Relaxed structures from a DFT study of one H2 molecule in amorphous InGaZnO4

They can include metastable forms, forms that only their symmetry keeps from distorting, and reference structures, such as a clean host or a free molecule. Many lattices were held, and may come from another functional. Learned potentials proposed many of the starting structures, and made any amorphous part.

A cell of the film (15 Ga, 15 In, 60 O and 15 Zn atoms), relaxed in r2SCAN+rVV10:
105
Lattice="10.9419 -0.1545 -0.3054 -0.1543 10.8275 0.1585 -0.3011 0.157 10.7519" pbc="T T T"
Zn 6.939 0.826 -0.073
O 7.404 9.77 0.03
In 5.344 5.434 0.118
O 1.696 9.265 0.489
O 0.312 3.534 0.574
Zn 5.583 8.609 0.635
O 1.651 6.061 0.938
In 10.152 1.239 0.97
O 8.776 7.257 0.97
Ga 2.899 10.764 1.011
O 4.299 7.046 1.155
O 2.931 1.898 1.254
O 4.601 10.211 1.305
O 6.283 1.805 1.435
Ga 4.675 2.747 1.488
Ga 8.391 9.06 1.499
O 9.95 10.042 1.465
O 9.107 3.079 1.604
O 4.828 4.527 2.158
In 0.572 8.908 2.403
O 6.75 8.935 2.439
In 0.123 4.104 2.591
In 3.069 6.02 2.582
Ga 8.909 6.557 2.732
In 5.826 0.021 2.809
Zn 7.74 2.472 2.757
O 2.069 10.485 2.792
O 0.23 1.999 3.146
In 2.345 1.685 3.263
O 7.172 6.307 3.262
O 1.987 7.669 3.309
O 9.744 8.157 3.254
O 4.483 1.689 3.414
O 2.122 4.227 3.398
O 10.102 5.36 3.383
O 7.695 0.621 3.481
Ga 5.823 5.015 3.683
Ga 6.239 7.9 3.904
O 4.776 6.645 4.022
O 6.877 3.565 4.056
Zn 2.892 9.159 4.147
O 4.809 9.417 4.442
In 10.741 1.782 4.977
Zn 10.307 8.838 5.019
In 5.529 2.37 5.101
O 4.578 4.283 5.185
O 9.764 10.626 5.246
Ga 8.183 0.412 5.317
O 2.043 1.889 5.301
Zn 10.304 5.614 5.326
O 8.771 2.255 5.412
In 2.448 4.019 5.537
O 7.144 8.217 5.489
O 1.463 9.464 5.52
O 6.292 0.514 5.79
Zn 4.196 6.627 5.836
O 0.305 4.05 5.918
O 8.435 5.366 6.081
O 10.57 7.318 6.264
Ga 5.025 9.757 6.32
O 2.439 5.958 6.429
Ga 8.251 3.604 6.537
Ga 7.44 6.822 6.635
In 1.862 0.278 6.716
O 3.847 8.241 6.88
O 3.938 0.176 6.991
O 6.523 3.063 7.015
In 1.693 7.911 7.046
Zn 5.192 4.448 7.225
O 5.725 6.283 7.211
O 8.33 0.284 7.436
O 0.33 1.554 7.423
O 3.523 3.516 7.54
Zn 6.649 1.204 7.693
Zn 0.225 3.509 7.783
O 5.946 9.271 7.904
O 9.282 3.306 8.088
Zn 2.652 5.189 8.292
O 8.147 7.341 8.289
Zn 10.149 7.333 8.297
Zn 9.676 1.293 8.418
O 1.463 9.643 8.362
Ga 4.979 7.706 8.51
In 7.823 9.443 8.84
O 1.059 6.863 9.004
Ga 3.924 10.61 8.973
O 5.434 1.086 9.132
Zn 3.995 2.484 9.099
O 1.334 4.11 9.207
O 3.816 6.338 9.234
O 9.844 9.063 9.241
O 2.816 0.839 9.744
O 3.967 8.952 9.685
O 9.594 5.662 9.797
Ga 0.421 10.189 9.794
O 8.416 1.644 10.107
Ga 7.876 6.593 10.099
O 6.138 7.415 10.088
O 0.128 1.08 10.239
In 8.665 3.728 10.192
O 7.007 4.951 10.341
Ga 0.447 5.368 10.336
Zn 1.501 2.543 10.421
O 4.213 3.685 10.53
In 2.449 7.663 10.471

A cell of the film with one added H2 (15 Ga, 2 H, 15 In, 60 O and 15 Zn atoms), relaxed in r2SCAN+rVV10:
107
Lattice="10.9419 -0.1545 -0.3054 -0.1543 10.8275 0.1585 -0.3011 0.157 10.7519" pbc="T T T"
Zn 6.939 0.813 -0.047
In 5.329 5.447 0.09
O 7.422 9.762 0.059
O 1.75 9.29 0.496
O 0.329 3.5 0.587
Zn 5.618 8.609 0.63
O 1.828 5.942 0.846
H 10.623 7.399 0.76
In 10.16 1.241 0.966
O 8.631 7.224 0.954
Ga 2.915 10.764 1.022
O 4.338 7.07 1.137
H 0.365 7.242 1.215
O 2.942 1.901 1.271
O 4.631 10.232 1.291
O 6.287 1.828 1.442
Ga 4.675 2.759 1.474
Ga 8.417 9.045 1.55
O 9.976 10.051 1.491
O 9.115 3.099 1.625
O 4.826 4.534 2.162
O 6.757 8.944 2.459
In 0.135 4.073 2.61
In 3.105 6.018 2.566
In 0.574 8.993 2.602
Ga 8.875 6.499 2.681
In 5.84 0.027 2.81
Zn 7.735 2.485 2.764
O 2.127 10.492 2.814
O 0.233 1.966 3.158
O 9.602 8.163 3.19
In 2.365 1.69 3.282
O 10.157 5.409 3.344
O 7.164 6.272 3.265
O 2.037 7.672 3.307
O 4.495 1.664 3.442
O 2.129 4.224 3.396
O 7.693 0.639 3.497
Ga 5.811 5.007 3.698
Ga 6.305 7.895 3.922
O 4.813 6.669 4.042
O 6.871 3.561 4.075
Zn 2.998 9.142 4.138
O 4.919 9.389 4.49
In 10.732 1.718 4.972
In 5.513 2.382 5.12
Zn 9.572 8.671 5.09
O 4.564 4.293 5.178
Ga 8.151 0.447 5.343
O 2.042 1.903 5.311
Zn 10.304 5.596 5.31
O 9.693 10.557 5.272
O 8.781 2.254 5.428
O 7.491 8.153 5.388
In 2.431 4.032 5.536
O 1.606 9.526 5.472
O 6.279 0.541 5.826
Zn 4.147 6.668 5.821
O 0.288 4.034 5.894
O 8.449 5.333 6.075
O 10.493 7.33 6.234
O 2.389 5.996 6.39
Ga 4.973 9.809 6.358
Ga 8.252 3.589 6.562
Ga 7.48 6.795 6.644
In 1.862 0.271 6.708
In 1.617 7.971 6.932
O 3.82 8.267 6.886
O 3.941 0.228 7.033
O 6.512 3.084 7.033
O 5.737 6.319 7.135
Zn 5.184 4.489 7.205
O 0.312 1.532 7.4
O 8.318 0.291 7.478
O 3.514 3.57 7.532
Zn 6.654 1.232 7.728
Zn 0.216 3.485 7.756
O 6.022 9.194 7.796
O 9.285 3.298 8.108
Zn 2.59 5.248 8.266
O 8.182 7.315 8.289
Zn 10.171 7.332 8.307
Zn 9.683 1.283 8.437
O 1.445 9.636 8.36
Ga 4.977 7.721 8.47
In 7.821 9.431 8.863
O 1.056 6.846 8.981
Ga 3.892 10.652 9.013
Zn 4.006 2.525 9.072
O 5.433 1.096 9.158
O 1.327 4.079 9.177
O 3.823 6.349 9.19
O 9.841 9.042 9.274
O 4.006 8.98 9.663
O 2.803 0.887 9.751
Ga 0.425 10.167 9.824
O 9.607 5.645 9.864
O 6.133 7.421 10.029
O 8.41 1.646 10.135
Ga 7.848 6.57 10.064
O 0.12 1.07 10.229
In 8.66 3.725 10.21
O 6.979 4.93 10.282
Ga 0.465 5.323 10.32
Zn 1.515 2.526 10.415
In 2.473 7.683 10.435
O 4.207 3.698 10.526

A cell of the film with one added H2 (15 Ga, 2 H, 15 In, 60 O and 15 Zn atoms), relaxed in r2SCAN+rVV10:
107
Lattice="10.9419 -0.1545 -0.3054 -0.1543 10.8275 0.1585 -0.3011 0.157 10.7519" pbc="T T T"
Zn 6.954 0.833 -0.111
O 7.425 9.797 -0.016
In 5.356 5.452 0.114
O 1.797 9.318 0.365
O 0.343 3.449 0.574
Zn 5.574 8.609 0.621
In 10.175 1.305 0.854
O 8.892 7.365 0.898
O 1.764 5.931 0.972
Ga 2.855 10.738 1.001
O 2.944 1.857 1.22
O 4.32 7.049 1.208
O 4.56 10.182 1.327
O 6.32 1.776 1.413
Ga 4.709 2.714 1.472
Ga 8.411 9.11 1.452
O 9.126 3.1 1.603
O 9.856 10.216 1.673
H 0.709 8.218 1.955
O 4.903 4.509 2.179
O 6.781 8.938 2.405
In 0.135 4.058 2.576
In 3.156 5.852 2.58
Ga 9.104 6.621 2.608
H 0.811 7.794 2.574
Zn 7.757 2.429 2.726
In 5.829 -0.021 2.806
O 2.037 10.493 2.844
O 7.368 6.264 3.05
In 2.396 1.76 3.248
O 0.218 1.863 3.167
O 10.309 5.472 3.32
O 4.519 1.679 3.351
O 2.12 4.052 3.375
O 9.516 8.242 3.425
O 7.699 0.597 3.472
Ga 6.036 5.02 3.621
In 0.073 9.929 3.67
Ga 6.514 7.84 3.872
Zn 2.953 9.078 3.934
O 2.551 7.214 3.989
O 6.927 3.515 4.076
O 5.234 6.569 4.254
O 4.878 9.385 4.435
In 10.75 1.836 4.983
In 5.482 2.372 5.076
O 4.494 4.214 5.127
O 9.776 10.525 5.11
Ga 8.164 0.441 5.29
O 2.04 1.89 5.295
Zn 10.277 5.614 5.293
O 1.461 9.547 5.338
O 8.783 2.233 5.407
Zn 9.383 8.568 5.367
Zn 3.848 6.796 5.512
O 7.456 8.148 5.488
In 2.419 4.032 5.564
O 6.261 0.527 5.762
O 0.268 4.06 5.895
O 8.388 5.346 6.008
O 10.488 7.288 6.322
Ga 4.939 9.765 6.288
Ga 8.203 3.596 6.502
O 2.34 5.938 6.516
In 1.857 0.29 6.677
Ga 7.385 6.735 6.712
O 3.756 8.245 6.841
In 1.595 7.941 6.924
O 3.923 0.189 6.981
O 6.479 3.085 6.988
Zn 5.106 4.518 7.069
O 8.33 0.248 7.348
O 5.704 6.293 7.277
O 0.293 1.565 7.368
O 3.499 3.536 7.544
Zn 6.641 1.212 7.636
Zn 0.196 3.535 7.778
O 5.963 9.178 7.766
O 9.251 3.326 8.046
O 1.37 9.635 8.241
Zn 2.65 5.213 8.327
O 8.172 7.293 8.313
Zn 9.658 1.282 8.364
Zn 10.164 7.313 8.399
Ga 4.926 7.685 8.453
In 7.776 9.412 8.792
Ga 3.902 10.633 8.97
O 5.457 1.07 9.097
Zn 4.044 2.517 9.069
O 1.042 6.865 9.081
O 1.318 4.094 9.196
O 9.801 9.097 9.206
O 3.794 6.356 9.286
O 3.99 8.965 9.642
O 2.818 0.902 9.676
Ga 0.42 10.15 9.769
O 9.62 5.639 9.881
O 8.403 1.682 10.037
Ga 7.877 6.626 10.135
O 6.14 7.445 10.082
O 0.109 1.058 10.16
In 8.645 3.754 10.152
Zn 1.539 2.494 10.35
O 7.024 4.987 10.406
Ga 0.485 5.347 10.36
O 4.247 3.684 10.54
In 2.455 7.674 10.522

A cell of the film with one added H2 (15 Ga, 2 H, 15 In, 60 O and 15 Zn atoms), relaxed in r2SCAN+rVV10:
107
Lattice="10.9419 -0.1545 -0.3054 -0.1543 10.8275 0.1585 -0.3011 0.157 10.7519" pbc="T T T"
Zn 6.95 0.842 -0.11
O 7.41 4.901 -0.02
O 7.407 9.786 0.025
In 5.362 5.467 0.174
O 1.686 9.269 0.483
O 0.305 3.566 0.573
Zn 5.582 8.628 0.624
O 1.648 6.072 0.945
In 10.161 1.24 0.977
O 8.836 7.327 0.989
Ga 2.888 10.767 0.998
O 2.924 1.909 1.231
O 4.298 7.072 1.184
O 4.593 10.223 1.287
O 6.282 1.812 1.405
Ga 4.672 2.752 1.471
Ga 8.384 9.102 1.51
O 9.953 10.054 1.48
O 9.137 3.059 1.627
O 4.796 4.528 2.164
In 0.556 8.898 2.396
O 6.743 8.936 2.437
In 0.119 4.109 2.605
In 3.054 6.023 2.595
Zn 7.732 2.475 2.727
Ga 8.901 6.582 2.739
In 5.827 0.017 2.784
O 2.058 10.489 2.777
O 0.246 2 3.147
In 2.346 1.686 3.251
O 7.16 6.326 3.26
O 1.967 7.669 3.317
O 9.745 8.169 3.288
O 7.705 0.616 3.439
O 4.479 1.68 3.375
O 2.111 4.23 3.408
O 10.09 5.374 3.38
Ga 5.818 5.018 3.669
Ga 6.206 7.899 3.896
O 6.87 3.568 4.02
O 4.758 6.626 4.032
Zn 2.877 9.168 4.133
O 4.792 9.408 4.41
In 10.752 1.778 4.975
In 5.532 2.347 5.045
Zn 10.352 8.845 5.026
O 4.565 4.257 5.173
O 9.771 10.625 5.234
Ga 8.192 0.411 5.28
O 2.052 1.883 5.295
Zn 10.297 5.625 5.321
O 8.778 2.254 5.373
In 2.437 4.012 5.547
O 7.032 8.203 5.527
O 1.478 9.461 5.533
O 6.3 0.469 5.733
O 0.294 4.054 5.916
Zn 4.204 6.592 5.852
O 8.419 5.368 6.066
O 10.581 7.316 6.271
Ga 5.05 9.708 6.294
Ga 8.251 3.596 6.499
O 2.448 5.938 6.46
In 1.872 0.286 6.719
Ga 7.417 6.807 6.652
O 6.517 3.008 6.897
O 3.866 8.21 6.88
O 3.953 0.142 6.961
In 1.706 7.9 7.059
Zn 5.179 4.392 7.175
O 5.723 6.226 7.253
O 8.325 0.291 7.424
O 0.327 1.563 7.424
O 3.516 3.482 7.549
Zn 6.601 1.147 7.628
Zn 0.198 3.522 7.784
O 5.936 9.272 7.919
O 9.246 3.326 8.083
Zn 2.691 5.162 8.319
O 8.135 7.337 8.299
Zn 10.14 7.331 8.29
Zn 9.652 1.313 8.422
O 1.472 9.646 8.359
Ga 4.981 7.69 8.521
In 7.823 9.448 8.828
H 6.567 3.234 8.921
Ga 3.919 10.586 8.948
O 1.06 6.877 9.015
O 5.426 1.057 9.106
Zn 3.964 2.453 9.122
O 1.323 4.117 9.201
O 9.843 9.071 9.226
O 3.822 6.332 9.271
H 6.279 3.53 9.551
O 2.814 0.826 9.725
O 3.961 8.941 9.685
O 9.594 5.684 9.778
Ga 0.419 10.196 9.783
O 8.435 1.674 10.119
O 6.147 7.423 10.092
O 0.127 1.086 10.236
In 8.679 3.763 10.241
Ga 7.904 6.643 10.161
Ga 0.451 5.39 10.328
Zn 1.472 2.557 10.419
O 4.251 3.702 10.517
In 2.45 7.667 10.485

A cell of the film with one added H2 (15 Ga, 2 H, 15 In, 60 O and 15 Zn atoms), relaxed in r2SCAN+rVV10:
107
Lattice="10.9419 -0.1545 -0.3054 -0.1543 10.8275 0.1585 -0.3011 0.157 10.7519" pbc="T T T"
Zn 6.944 0.851 -0.088
O 7.373 9.786 0.006
In 5.368 5.444 0.126
O 1.687 9.287 0.478
O 0.3 3.538 0.562
Zn 5.565 8.624 0.632
In 10.136 1.246 0.959
O 1.666 6.017 0.953
O 8.771 7.277 0.974
Ga 2.89 10.783 1.009
O 2.941 1.926 1.236
O 4.327 7.045 1.163
O 4.582 10.213 1.323
O 6.289 1.806 1.43
Ga 4.688 2.753 1.477
Ga 8.347 9.072 1.453
O 9.892 10.06 1.504
O 9.092 3.059 1.572
O 4.841 4.525 2.165
O 6.746 8.945 2.442
In 0.551 8.967 2.375
In 0.111 4.117 2.575
In 3.103 5.993 2.568
Ga 8.895 6.567 2.731
In 5.83 0.034 2.806
Zn 7.748 2.485 2.761
O 2.034 10.543 2.78
O 0.222 2.021 3.135
O 2.083 7.763 3.115
In 2.345 1.747 3.245
O 7.149 6.329 3.257
O 9.84 8.092 3.285
O 4.484 1.698 3.407
O 2.123 4.22 3.408
O 9.954 5.254 3.38
O 7.697 0.632 3.482
Ga 5.83 5.015 3.698
Ga 6.212 7.908 3.903
O 4.756 6.633 4.041
O 6.882 3.566 4.065
Zn 2.896 9.21 4.104
H 1.194 6.821 4.34
O 4.809 9.421 4.434
H 1.1 6.315 4.909
In 10.745 1.79 4.964
Zn 10.329 8.823 5.044
In 5.532 2.36 5.099
O 4.584 4.27 5.197
O 9.781 10.62 5.227
Ga 8.195 0.406 5.312
O 2.043 1.884 5.292
Zn 10.249 5.613 5.319
O 8.778 2.251 5.409
O 7.105 8.212 5.499
O 1.486 9.408 5.51
In 2.456 4.01 5.567
O 6.294 0.503 5.784
O 0.308 4.06 5.914
Zn 4.213 6.611 5.866
O 8.408 5.366 6.08
O 10.557 7.315 6.316
Ga 5.024 9.747 6.317
Ga 8.252 3.599 6.53
O 2.504 5.913 6.54
Ga 7.428 6.826 6.646
In 1.855 0.256 6.68
O 3.851 8.232 6.889
O 3.931 0.163 6.977
O 6.533 3.046 7.015
In 1.701 7.873 7.086
Zn 5.204 4.426 7.234
O 5.727 6.266 7.242
O 8.339 0.275 7.413
O 0.338 1.55 7.414
O 3.547 3.467 7.548
Zn 6.651 1.187 7.684
Zn 0.235 3.509 7.772
O 5.936 9.273 7.91
O 9.293 3.317 8.076
O 8.143 7.351 8.292
Zn 10.145 7.35 8.319
O 1.454 9.644 8.345
Zn 9.679 1.296 8.399
Zn 2.726 5.125 8.36
Ga 4.974 7.708 8.524
In 7.817 9.447 8.826
Ga 3.909 10.602 8.959
O 5.434 1.066 9.122
Zn 4.007 2.46 9.119
O 1.054 6.885 9.051
O 1.334 4.106 9.205
O 3.819 6.349 9.27
O 9.833 9.08 9.267
O 2.812 0.837 9.741
O 3.952 8.954 9.694
O 9.596 5.676 9.803
Ga 0.423 10.201 9.776
O 8.414 1.644 10.068
Ga 7.881 6.604 10.099
O 6.147 7.43 10.094
O 0.123 1.082 10.242
In 8.67 3.731 10.173
O 7.018 4.961 10.342
Ga 0.451 5.376 10.325
Zn 1.489 2.545 10.417
O 4.243 3.695 10.52
In 2.447 7.665 10.516

A cell of the film with one added H2 (15 Ga, 2 H, 15 In, 60 O and 15 Zn atoms), relaxed in r2SCAN+rVV10:
107
Lattice="10.9419 -0.1545 -0.3054 -0.1543 10.8275 0.1585 -0.3011 0.157 10.7519" pbc="T T T"
Zn 6.911 0.808 -0.031
O 7.424 9.754 0.049
In 5.326 5.415 0.064
O 1.728 9.266 0.506
O 0.313 3.524 0.586
Zn 5.623 8.614 0.584
O 1.637 6.093 0.896
O 8.738 7.216 0.923
In 10.139 1.215 0.975
Ga 2.906 10.79 1
O 4.288 6.988 1.077
O 4.686 10.362 1.167
O 2.914 1.903 1.275
O 6.293 1.862 1.454
Ga 4.658 2.749 1.485
Ga 8.427 9.017 1.524
O 9.991 10.016 1.458
O 9.105 3.077 1.619
O 4.781 4.525 2.164
O 6.734 8.936 2.425
H 3.986 8.999 2.383
In 3.022 5.985 2.537
In 0.586 8.919 2.519
In 0.102 4.058 2.613
H 4.04 8.287 2.6
Ga 8.876 6.487 2.661
In 5.837 0.031 2.801
Zn 7.727 2.496 2.776
O 2.135 10.461 2.794
O 0.216 1.946 3.159
O 7.147 6.283 3.212
O 9.612 8.148 3.171
In 2.344 1.653 3.286
O 4.48 1.653 3.435
O 2.098 4.202 3.382
O 10.109 5.369 3.362
O 1.948 7.605 3.396
O 7.685 0.636 3.496
Ga 5.788 5.022 3.674
Ga 6.309 7.905 3.92
O 4.804 6.683 4.025
O 6.854 3.584 4.07
Zn 2.946 9.132 4.2
O 4.928 9.413 4.53
In 10.725 1.715 4.982
In 5.503 2.395 5.11
Zn 9.602 8.681 5.065
O 4.542 4.298 5.165
Ga 8.14 0.453 5.346
O 2.032 1.898 5.313
Zn 10.303 5.599 5.311
O 9.681 10.563 5.278
O 8.77 2.263 5.415
O 7.502 8.15 5.37
In 2.416 4.032 5.524
O 1.584 9.553 5.507
O 6.273 0.571 5.838
Zn 4.134 6.686 5.802
O 0.282 4.032 5.907
O 8.449 5.336 6.079
O 10.488 7.336 6.225
O 2.381 6 6.371
Ga 4.972 9.829 6.373
Ga 8.243 3.594 6.557
Ga 7.479 6.799 6.632
In 1.866 0.288 6.746
In 1.608 7.972 6.94
O 3.808 8.273 6.889
O 6.501 3.106 7.031
O 3.939 0.236 7.056
O 5.731 6.331 7.116
Zn 5.162 4.502 7.188
O 0.307 1.539 7.414
O 8.307 0.301 7.473
O 3.497 3.569 7.523
Zn 6.651 1.258 7.733
Zn 0.206 3.495 7.772
O 6.006 9.204 7.813
O 9.27 3.279 8.104
Zn 2.566 5.249 8.243
O 8.162 7.33 8.278
Zn 10.155 7.326 8.295
Zn 9.675 1.278 8.442
O 1.452 9.633 8.381
Ga 4.972 7.711 8.461
O 1.054 6.844 8.946
In 7.821 9.438 8.851
Ga 3.902 10.651 9.033
Zn 3.992 2.525 9.058
O 5.428 1.111 9.16
O 1.314 4.104 9.196
O 3.821 6.332 9.162
O 9.84 9.047 9.248
O 2.777 0.88 9.738
O 3.997 8.968 9.673
O 9.581 5.632 9.782
Ga 0.413 10.171 9.826
O 6.132 7.408 10.035
O 8.395 1.629 10.138
Ga 7.86 6.57 10.059
O 0.113 1.073 10.242
In 8.652 3.709 10.203
O 6.983 4.929 10.296
Ga 0.428 5.348 10.335
Zn 1.495 2.544 10.422
In 2.44 7.67 10.4
O 4.174 3.68 10.53

A cell of the film with one added H2 (15 Ga, 2 H, 15 In, 60 O and 15 Zn atoms), relaxed in r2SCAN+rVV10:
107
Lattice="10.9419 -0.1545 -0.3054 -0.1543 10.8275 0.1585 -0.3011 0.157 10.7519" pbc="T T T"
Zn 6.951 0.853 -0.115
O 7.41 9.813 -0.052
In 5.377 5.448 0.108
O 1.786 9.346 0.338
O 0.355 3.461 0.595
Zn 5.594 8.622 0.593
In 10.172 1.32 0.836
O 8.916 7.39 0.874
O 1.768 5.983 1.009
Ga 2.845 10.752 1.009
O 2.947 1.864 1.224
O 4.373 7.013 1.196
O 4.563 10.196 1.309
O 6.325 1.775 1.421
Ga 8.409 9.13 1.388
Ga 4.716 2.717 1.491
O 9.12 3.098 1.596
O 9.83 10.238 1.66
H 3.187 8.336 2.1
H 2.439 8.444 2.119
O 4.918 4.511 2.194
O 6.807 8.952 2.392
In 0.129 4.037 2.596
In 3.168 5.836 2.615
Ga 9.18 6.649 2.578
Zn 7.765 2.416 2.732
In 5.819 -0.021 2.808
O 2.018 10.526 2.865
O 7.435 6.285 3.013
O 0.203 1.844 3.182
In 2.398 1.776 3.259
O 10.31 5.45 3.323
O 4.523 1.697 3.35
O 2.12 4.03 3.382
O 9.671 8.225 3.419
O 7.691 0.592 3.481
Ga 6.103 5.047 3.583
In 0.066 10.026 3.663
Ga 6.579 7.84 3.849
O 6.939 3.526 4.069
O 2.585 7.108 4.122
Zn 2.921 9.029 4.056
O 5.303 6.579 4.251
O 4.853 9.403 4.43
In 10.754 1.852 5.005
In 5.481 2.405 5.072
O 9.779 10.537 5.111
O 4.486 4.242 5.15
Ga 8.159 0.448 5.294
O 2.039 1.897 5.309
Zn 10.286 5.621 5.287
O 8.782 2.241 5.405
Zn 9.449 8.569 5.355
O 1.452 9.551 5.35
O 7.514 8.162 5.46
In 2.418 4.047 5.579
Zn 3.937 6.723 5.57
O 6.248 0.549 5.758
O 0.272 4.069 5.91
O 8.393 5.353 5.987
O 10.513 7.277 6.333
Ga 4.934 9.78 6.279
Ga 8.212 3.609 6.496
O 2.367 5.919 6.582
In 1.856 0.294 6.688
Ga 7.4 6.749 6.687
O 3.77 8.245 6.834
In 1.623 7.919 6.91
O 3.919 0.185 6.989
O 6.491 3.096 6.988
Zn 5.115 4.511 7.101
O 5.709 6.303 7.243
O 8.325 0.26 7.336
O 0.296 1.575 7.382
Zn 6.632 1.223 7.63
O 3.513 3.522 7.565
O 5.975 9.172 7.734
Zn 0.208 3.552 7.796
O 9.259 3.344 8.041
O 1.365 9.623 8.231
O 8.193 7.29 8.29
Zn 9.648 1.297 8.356
Zn 2.669 5.19 8.369
Zn 10.186 7.331 8.395
Ga 4.939 7.689 8.44
In 7.775 9.412 8.762
Ga 3.897 10.638 8.976
O 5.457 1.068 9.095
Zn 4.044 2.51 9.091
O 1.046 6.866 9.112
O 1.318 4.103 9.226
O 9.791 9.112 9.198
O 3.819 6.361 9.286
O 4 8.965 9.637
O 2.812 0.909 9.672
Ga 0.411 10.167 9.749
O 9.627 5.644 9.896
O 8.397 1.697 10.021
In 8.65 3.765 10.146
Ga 7.895 6.636 10.116
O 6.168 7.466 10.053
O 0.102 1.076 10.151
Zn 1.54 2.498 10.36
O 7.03 4.999 10.378
Ga 0.496 5.371 10.393
In 2.466 7.683 10.516
O 4.259 3.684 10.555

A cell of the film (15 Ga, 15 In, 60 O and 15 Zn atoms), relaxed in r2SCAN+rVV10:
105
Lattice="10.9419 -0.1545 -0.3054 -0.1543 10.8275 0.1585 -0.3011 0.157 10.7519" pbc="T T T"
Zn 6.942 0.813 -0.057
O 7.423 9.76 0.037
In 5.34 5.439 0.099
O 1.707 9.267 0.512
O 0.327 3.523 0.591
Zn 5.605 8.604 0.634
O 1.682 6.065 0.907
O 8.775 7.236 0.924
In 10.159 1.235 0.977
Ga 2.902 10.76 1.036
O 4.309 7.052 1.134
O 2.931 1.902 1.281
O 4.61 10.205 1.316
O 6.279 1.813 1.439
Ga 4.669 2.751 1.487
Ga 8.432 9.034 1.504
O 9.985 10.038 1.469
O 9.115 3.089 1.62
O 4.815 4.532 2.161
O 6.78 8.94 2.439
In 0.584 8.943 2.531
In 0.132 4.081 2.611
In 3.075 6.02 2.558
Ga 8.905 6.503 2.663
In 5.841 0.019 2.812
Zn 7.732 2.484 2.756
O 2.107 10.484 2.813
O 0.228 1.973 3.164
O 7.172 6.277 3.194
O 9.658 8.147 3.189
In 2.356 1.679 3.288
O 2.032 7.67 3.327
O 4.49 1.665 3.437
O 2.126 4.23 3.394
O 10.135 5.381 3.369
O 7.686 0.644 3.503
Ga 5.817 5.017 3.68
Ga 6.325 7.89 3.905
O 4.834 6.669 4.04
O 6.87 3.57 4.061
Zn 2.981 9.155 4.145
O 4.915 9.384 4.486
In 10.729 1.731 4.982
In 5.52 2.387 5.109
Zn 9.623 8.681 5.079
O 4.563 4.291 5.176
Ga 8.149 0.45 5.348
O 2.038 1.906 5.314
Zn 10.303 5.596 5.324
O 9.693 10.566 5.278
O 8.774 2.261 5.425
O 7.508 8.139 5.367
In 2.433 4.035 5.535
O 1.605 9.527 5.494
O 6.27 0.541 5.822
Zn 4.156 6.676 5.814
O 0.294 4.037 5.915
O 8.445 5.333 6.082
O 10.502 7.331 6.241
O 2.402 5.996 6.388
Ga 4.967 9.805 6.357
Ga 8.252 3.589 6.57
Ga 7.48 6.8 6.643
In 1.86 0.276 6.711
O 3.823 8.264 6.894
O 3.939 0.227 7.036
O 6.509 3.085 7.033
In 1.626 7.969 6.951
O 5.739 6.32 7.142
Zn 5.178 4.488 7.196
O 0.314 1.535 7.412
O 8.305 0.307 7.47
O 3.511 3.564 7.54
Zn 6.629 1.229 7.723
Zn 0.226 3.49 7.78
O 6.02 9.187 7.794
O 9.287 3.289 8.11
Zn 2.597 5.25 8.264
O 8.171 7.327 8.289
Zn 10.167 7.323 8.308
Zn 9.677 1.281 8.44
O 1.487 9.651 8.385
Ga 4.983 7.714 8.483
In 7.826 9.437 8.843
O 1.073 6.857 8.965
Ga 3.867 10.639 9.013
Zn 4.011 2.522 9.079
O 5.419 1.085 9.161
O 1.332 4.104 9.201
O 3.831 6.341 9.201
O 9.852 9.067 9.22
O 4.007 8.971 9.676
O 2.796 0.87 9.779
O 9.605 5.644 9.796
Ga 0.426 10.183 9.819
O 8.413 1.643 10.137
Ga 7.872 6.578 10.074
O 6.143 7.415 10.06
O 0.122 1.082 10.239
In 8.67 3.723 10.207
O 7.001 4.939 10.32
Ga 0.454 5.353 10.34
Zn 1.513 2.54 10.427
In 2.455 7.683 10.439
O 4.203 3.692 10.536
